Relaxed structures from a DFT study of a free-standing 2.35 nm thick (10-10) film of Ru (P63/mmc); 20 atomic layers, both faces Ru-terminated and cut 0.78 Å above the next layer

They can include metastable forms, forms that only their symmetry keeps from distorting, and reference structures, such as a clean host or a free molecule. Many lattices were held, and may come from another functional.

A film (20 Ru atoms), relaxed in PBEsol:
20
Lattice="2.7087 0 0 0 4.2646 0 0 0 36.9" pbc="T T F"
Ru 0 1.066 7.716
Ru 1.354 3.198 8.371
Ru 1.354 1.066 9.914
Ru 0 3.198 10.675
Ru 0 1.066 12.255
Ru 1.354 3.198 13.022
Ru 1.354 1.066 14.578
Ru 0 3.198 15.348
Ru 0 1.066 16.893
Ru 1.354 3.198 17.669
Ru 1.354 1.066 19.231
Ru 0 3.198 20.007
Ru 0 1.066 21.552
Ru 1.354 3.198 22.322
Ru 1.354 1.066 23.878
Ru 0 3.198 24.645
Ru 0 1.066 26.225
Ru 1.354 3.198 26.986
Ru 1.354 1.066 28.529
Ru 0 3.198 29.184

A film (20 Ru atoms), relaxed in r2SCAN:
20
Lattice="2.7087 0 0 0 4.2646 0 0 0 36.9" pbc="T T F"
Ru 0 1.066 7.606
Ru 1.354 3.198 8.292
Ru 1.354 1.066 9.836
Ru 0 3.198 10.611
Ru 0 1.066 12.198
Ru 1.354 3.198 12.979
Ru 1.354 1.066 14.541
Ru 0 3.198 15.324
Ru 0 1.066 16.879
Ru 1.354 3.198 17.666
Ru 1.354 1.066 19.234
Ru 0 3.198 20.021
Ru 0 1.066 21.576
Ru 1.354 3.198 22.359
Ru 1.354 1.066 23.921
Ru 0 3.198 24.702
Ru 0 1.066 26.289
Ru 1.354 3.198 27.064
Ru 1.354 1.066 28.608
Ru 0 3.198 29.294
